Relaxed structures from a DFT study of the gas-phase ligand exchange IrF6 + Al(C2H5)3 → Ir(C2H5)F5 + Al(C2H5)2F

They can include metastable forms and fragments. Learned potentials proposed many of the starting structures.

A free molecule (2 C, 5 F, 5 H and 1 Ir atoms, quartet), relaxed in ωB97X-D3(BJ):
13
pbc="F F F"
Ir -0.984 0.844 0.345
C 0.735 -0.324 0.441
H 0.515 -0.965 1.309
H 1.494 0.429 0.709
C 1.079 -1.104 -0.803
H 1.998 -1.681 -0.608
H 1.268 -0.44 -1.657
H 0.282 -1.813 -1.067
F -1.768 -0.685 -0.347
F -0.332 1.378 -1.304
F -1.523 0.324 2.027
F -0.151 2.3 1.106
F -2.614 1.736 -0.152

A free molecule (2 C, 5 F, 5 H and 1 Ir atoms, doublet), relaxed in ωB97X-D3(BJ):
13
pbc="F F F"
Ir 0.703 0.055 0.699
C -1.219 0.098 -0.107
H -1.619 1.105 0.034
H -1.792 -0.711 0.352
C -0.467 -0.189 -1.335
H 0.674 -0.271 -1.178
H -0.653 -1.193 -1.739
H -0.478 0.638 -2.059
F 2.288 -0.268 -0.277
F 0.869 1.906 0.337
F 1.759 0.221 2.215
F -0.582 0.417 2.072
F 0.515 -1.806 0.986

The products' complex (1 Al, 6 C, 6 F, 15 H and 1 Ir atoms, quartet), relaxed in ωB97X-D3(BJ):
29
pbc="F F F"
Ir -1.12 1.116 -1.645
F 1.552 -1.672 -0.798
F -1.923 1.759 -0.126
F 0.835 1.089 -0.505
F -1.169 2.807 -2.452
F -0.224 0.395 -3.068
F -0.937 -0.633 -0.714
Al 0.777 -0.546 0.156
C 0.274 -0.772 2.023
H -0.597 -1.454 2.04
H 1.069 -1.3 2.574
C -0.084 0.544 2.731
H 0.77 1.241 2.752
H -0.907 1.07 2.222
H -0.397 0.385 3.778
C 3.19 0.11 0.908
H 3.36 0.387 -0.139
H 2.873 0.916 1.579
C 3.853 -1.106 1.454
H 4.943 -0.934 1.561
H 3.729 -1.965 0.777
H 3.468 -1.376 2.449
C -2.915 0.802 -2.556
H -3.559 1.581 -2.123
H -2.717 1.057 -3.608
C -3.426 -0.606 -2.35
H -3.599 -0.827 -1.287
H -4.387 -0.714 -2.88
H -2.731 -1.355 -2.754

The reactants' complex (1 Al, 6 C, 6 F, 15 H and 1 Ir atoms, quartet), relaxed in ωB97X-D3(BJ):
29
pbc="F F F"
Ir 0.725 0.098 -3.033
F 1.903 -1.27 -2.724
F 2.017 1.093 -3.918
F 0.254 -0.579 -4.69
F 1.095 0.726 -1.171
F -0.593 -0.884 -1.937
F -0.499 1.456 -3.155
Al -0.254 -0.132 -0.162
C 0.385 -1.729 0.758
H -0.03 -1.744 1.782
H -0.09 -2.584 0.241
C 1.906 -1.942 0.8
H 2.18 -2.897 1.28
H 2.416 -1.143 1.363
H 2.344 -1.951 -0.211
C 0.93 1.382 1.618
H 0.444 2.263 1.184
H 1.93 1.146 1.239
C 0.532 0.926 2.979
H 0.969 -0.051 3.23
H 0.887 1.65 3.739
H -0.562 0.867 3.09
C -1.839 0.99 0.032
H -2.026 1.162 1.108
H -1.624 1.988 -0.392
C -3.1 0.408 -0.629
H -3.988 1.039 -0.459
H -2.974 0.308 -1.718
H -3.339 -0.597 -0.241

The products' complex (1 Al, 6 C, 6 F, 15 H and 1 Ir atoms, quartet), relaxed in ωB97X-D3(BJ):
29
pbc="F F F"
Ir -1.007 -0.135 1.758
F -0.705 -1.9 2.133
F 1.189 -1.944 -1.067
F 0.755 -0.09 0.837
F -2.725 -0.216 2.5
F -1.303 -0.696 -0.413
F -1.243 1.608 1.236
Al 0.352 -0.503 -0.995
C 0.831 1.153 -1.904
H 1.438 0.897 -2.791
H -0.091 1.612 -2.304
C 1.582 2.173 -1.033
H 1.855 3.081 -1.597
H 2.515 1.751 -0.624
H 0.972 2.495 -0.173
C -0.727 -1.313 -3.232
H 0.241 -1.25 -3.741
H -1.382 -0.439 -3.321
C -1.31 -2.649 -2.925
H -2.125 -2.578 -2.189
H -1.736 -3.099 -3.844
H -0.545 -3.342 -2.545
C -0.399 0.469 3.606
H -1.121 1.255 3.873
H -0.592 -0.412 4.237
C 1.043 0.925 3.615
H 1.301 1.26 4.633
H 1.731 0.114 3.339
H 1.206 1.77 2.93

An intermediate (1 Al, 6 C, 6 F, 15 H and 1 Ir atoms, quartet), relaxed in ωB97X-D3(BJ):
29
pbc="F F F"
Ir 2.66 1.308 -0.223
F 4.16 1.324 0.858
F 3.56 1.272 -1.842
F 2.128 -0.748 -0.082
F 2.742 3.209 -0.275
F 1.305 1.122 1.308
F 0.795 1.098 -1.082
Al 0.459 -0.131 0.252
C -1.625 1.42 0.375
H -1.816 1.239 -0.689
H -2.224 0.826 1.073
C -1.132 2.761 0.797
H -1.966 3.489 0.737
H -0.329 3.137 0.146
H -0.774 2.763 1.837
C -0.558 -1.358 1.39
H -1.528 -1.628 0.942
H -0.788 -0.79 2.309
C 0.265 -2.608 1.731
H 1.216 -2.346 2.22
H -0.282 -3.281 2.412
H 0.522 -3.193 0.833
C -0.235 -1.516 -1.742
H 0.718 -1.26 -2.219
H -0.255 -2.465 -1.197
C -1.501 -0.999 -2.334
H -1.774 -1.614 -3.215
H -2.347 -1.065 -1.632
H -1.397 0.037 -2.69

The reactants' complex (1 Al, 6 C, 6 F, 15 H and 1 Ir atoms, quartet), relaxed in ωB97X-D3(BJ):
29
pbc="F F F"
Ir 0.576 2.518 -2.012
F 1.932 1.291 -1.468
F 1.725 3.325 -3.206
F 0.007 1.271 -3.246
F 1.049 3.636 -0.635
F -0.687 1.601 -0.705
F -0.794 3.69 -2.534
Al -0.348 0.358 0.544
C 1.215 0.762 1.626
H 1.595 1.752 1.322
H 0.851 0.884 2.664
C 2.357 -0.264 1.593
H 3.185 0.021 2.263
H 2.781 -0.357 0.581
H 2.023 -1.268 1.909
C 0.258 -1.334 -0.857
H 0.519 -2.031 -0.049
H 1.075 -0.69 -1.217
C -0.844 -1.69 -1.792
H -1.68 -2.189 -1.282
H -1.211 -0.815 -2.348
H -0.448 -2.396 -2.549
C -2.075 -0.349 1.119
H -2.51 0.439 1.764
H -2.766 -0.448 0.266
C -1.969 -1.664 1.904
H -2.939 -1.98 2.323
H -1.611 -2.492 1.269
H -1.265 -1.581 2.75
